Relaxed crystal structures

Li3Cr(PO4)2 (C2/m), relaxed in r2SCAN+U:
{"group": "C2/m", "cell": {"a": 8.089, "b": 5.339, "c": 6.147, "beta": 90.63}, "sites": [["Li", "2a", 0, 0, 0], ["Li", "4i", 0.3262, 0, 0.7733], ["Cr", "2c", 0, 0, 0.5], ["P", "4i", 0.3505, 0, 0.2659], ["O", "4i", 0.2421, 0, 0.4702], ["O", "4i", 0.2466, 0, 0.0623], ["O", "8j", 0.031, 0.2677, 0.7283]]}

LiCrO2 (Fd-3m), relaxed in r2SCAN+U:
{"group": "Fd-3m", "origin": 2, "cell": {"a": 8.229}, "sites": [["Li", "16c", 0, 0, 0], ["Cr", "16d", 0.5, 0.5, 0.5], ["O", "32e", 0.2574, 0.2574, 0.2574]]}

CrPO4 (Cmmm), relaxed in r2SCAN+U:
{"group": "Cmmm", "cell": {"a": 6.275, "b": 6.019, "c": 2.717}, "sites": [["Cr", "2a", 0, 0, 0], ["P", "2c", 0.5, 0, 0.5], ["O", "4g", 0.3211, 0, 0], ["O", "4j", 0, 0.2256, 0.5]]}

Cr2O3 (Immm), relaxed in r2SCAN+U:
{"group": "Immm", "cell": {"a": 2.923, "b": 8.973, "c": 3.901}, "sites": [["Cr", "4g", 0, 0.3466, 0], ["O", "2c", 0.5, 0.5, 0], ["O", "4h", 0, 0.3024, 0.5]]}

Ga2O3 (Immm), relaxed in r2SCAN+U:
{"group": "Immm", "cell": {"a": 2.899, "b": 9.135, "c": 3.857}, "sites": [["Ga", "4g", 0, 0.346, 0], ["O", "2c", 0.5, 0.5, 0], ["O", "4h", 0, 0.3025, 0.5]]}

Cr2O3 (C2/m), relaxed in r2SCAN+U:
{"group": "C2/m", "cell": {"a": 5.083, "b": 8.716, "c": 4.929, "beta": 109.53}, "sites": [["Cr", "2b", 0, 0.5, 0], ["Cr", "2c", 0, 0, 0.5], ["Cr", "4h", 0, 0.3275, 0.5], ["O", "4i", 0.2807, 0, 0.2757], ["O", "8j", 0.2469, 0.3438, 0.2705]]}
